Relaxed structures from a DFT study of the reaction Cl* + H* → HCl(g) (recombinative desorption) at the two atoms of one dimer (Si-Cl and Si-H) on otherwise H-covered Si(001)-2×1, calculated in a cell of four dimers

They can include metastable forms and reference structures, such as a clean host or a free molecule. Learned potentials proposed many of the starting structures, and made any amorphous part.

A slab (ClH23Si56), relaxed in r2SCAN+rVV10 with the first 32 atoms held:
80
Lattice="10.8716 0 0 0 10.8716 0 0 0 25" pbc="T T F"
H 1.917 0.801 6
H 7.353 0.801 6
H 0.801 1.917 6
H 6.237 1.917 6
H 4.635 3.519 6
H 10.07 3.519 6
H 3.519 4.635 6
H 8.955 4.635 6
H 1.917 6.237 6
H 7.353 6.237 6
H 0.801 7.353 6
H 6.237 7.353 6
H 4.635 8.955 6
H 10.07 8.955 6
H 3.519 10.07 6
H 8.955 10.07 6
Si 2.718 0 6.968
Si 8.154 0 6.968
Si 0 2.718 6.968
Si 5.436 2.718 6.968
Si 2.718 5.436 6.968
Si 8.154 5.436 6.968
Si 0 8.154 6.968
Si 5.436 8.154 6.968
Si 4.077 1.359 8.327
Si 9.513 1.359 8.327
Si 1.359 4.077 8.327
Si 6.795 4.077 8.327
Si 4.077 6.795 8.327
Si 9.513 6.795 8.327
Si 1.359 9.513 8.327
Si 6.795 9.513 8.327
Si 5.459 0.022 9.683
Si 2.741 2.741 9.683
Si 8.13 2.695 9.684
Si 5.412 5.413 9.683
Si 0.022 5.459 9.683
Si 2.695 8.13 9.684
Si 8.179 8.179 9.683
Si 10.849 10.849 9.684
Si 1.359 1.359 10.959
Si 9.513 4.077 10.958
Si 6.796 6.796 10.954
Si 4.077 9.513 10.958
Si 6.795 1.357 11.123
Si 4.076 4.076 11.123
Si 1.357 6.795 11.123
Si 9.514 9.514 11.126
Si 2.719 0.001 12.275
Si 0.001 2.719 12.275
Si 8.156 5.442 12.272
Si 5.442 8.156 12.272
Si 8.156 0.003 12.527
Si 5.433 2.713 12.522
Si 2.713 5.433 12.522
Si 0.003 8.156 12.527
Si 4 1.282 13.77
Si 9.59 1.439 13.768
Si 1.282 4 13.77
Si 6.876 4.143 13.755
Si 9.44 6.72 13.768
Si 4.143 6.876 13.755
Si 6.72 9.44 13.767
Si 1.439 9.59 13.768
Si 5.946 5.946 14.947
Si 0.509 0.509 14.987
Si 2.213 2.213 14.991
Si 8.661 3.228 14.99
Si 10.364 4.93 14.989
Si 7.651 7.651 14.983
Si 3.228 8.662 14.99
Si 4.93 10.365 14.989
H 0.13 0.129 16.379
H 2.59 2.591 16.384
H 8.274 2.85 16.38
H 10.742 5.31 16.382
H 8 8 16.391
H 2.849 8.275 16.38
H 5.31 10.743 16.382
Cl 5.4 5.4 16.884

A slab (H22Si56), relaxed in r2SCAN+rVV10 with the first 32 atoms held:
78
Lattice="10.8716 0 0 0 10.8716 0 0 0 25" pbc="T T F"
H 1.917 0.801 6
H 7.353 0.801 6
H 0.801 1.917 6
H 6.237 1.917 6
H 4.635 3.519 6
H 10.07 3.519 6
H 3.519 4.635 6
H 8.955 4.635 6
H 1.917 6.237 6
H 7.353 6.237 6
H 0.801 7.353 6
H 6.237 7.353 6
H 4.635 8.955 6
H 10.07 8.955 6
H 3.519 10.07 6
H 8.955 10.07 6
Si 2.718 0 6.968
Si 8.154 0 6.968
Si 0 2.718 6.968
Si 5.436 2.718 6.968
Si 2.718 5.436 6.968
Si 8.154 5.436 6.968
Si 0 8.154 6.968
Si 5.436 8.154 6.968
Si 4.077 1.359 8.327
Si 9.513 1.359 8.327
Si 1.359 4.077 8.327
Si 6.795 4.077 8.327
Si 4.077 6.795 8.327
Si 9.513 6.795 8.327
Si 1.359 9.513 8.327
Si 6.795 9.513 8.327
Si 5.457 0.021 9.681
Si 2.743 2.743 9.684
Si 8.125 2.684 9.679
Si 5.421 5.421 9.686
Si 0.022 5.457 9.681
Si 2.684 8.125 9.679
Si 8.182 8.182 9.688
Si 10.849 10.849 9.686
Si 9.514 4.061 10.941
Si 4.061 9.514 10.941
Si 1.361 1.361 10.959
Si 6.802 6.802 10.97
Si 6.798 1.348 11.13
Si 4.084 4.084 11.119
Si 1.348 6.798 11.13
Si 9.518 9.518 11.135
Si 2.721 0.002 12.27
Si 0.002 2.72 12.27
Si 8.19 5.446 12.269
Si 5.446 8.19 12.269
Si 5.434 2.716 12.517
Si 2.716 5.434 12.517
Si 10.865 8.152 12.547
Si 8.152 10.865 12.547
Si 4.005 1.283 13.762
Si 9.597 1.44 13.769
Si 1.283 4.005 13.762
Si 6.906 4.114 13.761
Si 9.402 6.745 13.8
Si 4.114 6.905 13.761
Si 6.745 9.402 13.8
Si 1.44 9.597 13.769
Si 6.192 6.192 14.528
Si 0.517 0.517 14.988
Si 2.219 2.219 14.98
Si 8.705 3.24 15.001
Si 10.386 4.96 14.987
Si 3.24 8.705 15.001
Si 4.96 10.386 14.987
Si 7.749 7.749 15.184
H 0.142 0.142 16.383
H 2.603 2.602 16.371
H 8.298 2.867 16.387
H 10.772 5.311 16.385
H 2.866 8.298 16.387
H 5.311 10.772 16.385

A slab (H22Si56), relaxed in r2SCAN+rVV10 with the first 32 atoms held:
78
Lattice="10.8716 0 0 0 10.8716 0 0 0 25" pbc="T T F"
H 1.917 0.801 6
H 7.353 0.801 6
H 0.801 1.917 6
H 6.237 1.917 6
H 4.635 3.519 6
H 10.07 3.519 6
H 3.519 4.635 6
H 8.955 4.635 6
H 1.917 6.237 6
H 7.353 6.237 6
H 0.801 7.353 6
H 6.237 7.353 6
H 4.635 8.955 6
H 10.07 8.955 6
H 3.519 10.07 6
H 8.955 10.07 6
Si 2.718 0 6.968
Si 8.154 0 6.968
Si 0 2.718 6.968
Si 5.436 2.718 6.968
Si 2.718 5.436 6.968
Si 8.154 5.436 6.968
Si 0 8.154 6.968
Si 5.436 8.154 6.968
Si 4.077 1.359 8.327
Si 9.513 1.359 8.327
Si 1.359 4.077 8.327
Si 6.795 4.077 8.327
Si 4.077 6.795 8.327
Si 9.513 6.795 8.327
Si 1.359 9.513 8.327
Si 6.795 9.513 8.327
Si 5.464 0.034 9.679
Si 2.74 2.74 9.686
Si 8.132 2.697 9.681
Si 5.408 5.408 9.688
Si 0.034 5.464 9.679
Si 2.697 8.132 9.681
Si 8.169 8.169 9.686
Si 10.847 10.847 9.684
Si 9.528 4.076 10.941
Si 4.076 9.528 10.941
Si 1.357 1.357 10.959
Si 6.787 6.787 10.97
Si 6.792 1.371 11.13
Si 4.072 4.072 11.135
Si 1.37 6.792 11.13
Si 9.506 9.506 11.119
Si 10.869 2.716 12.27
Si 8.143 5.4 12.269
Si 5.4 8.143 12.269
Si 2.716 10.869 12.27
Si 8.156 0.002 12.517
Si 5.438 2.725 12.547
Si 2.725 5.438 12.547
Si 0.002 8.156 12.517
Si 3.993 1.278 13.769
Si 9.585 1.435 13.762
Si 1.278 3.993 13.769
Si 6.845 4.188 13.8
Si 9.475 6.684 13.761
Si 4.188 6.845 13.8
Si 6.684 9.476 13.761
Si 1.435 9.585 13.762
Si 7.398 7.398 14.528
Si 0.499 0.499 14.98
Si 2.201 2.201 14.988
Si 8.63 3.204 14.986
Si 10.35 4.885 15.001
Si 3.204 8.63 14.986
Si 4.885 10.35 15.001
Si 5.841 5.841 15.184
H 0.116 0.116 16.371
H 2.577 2.577 16.382
H 8.278 2.818 16.385
H 10.723 5.292 16.387
H 2.818 8.278 16.385
H 5.292 10.723 16.387
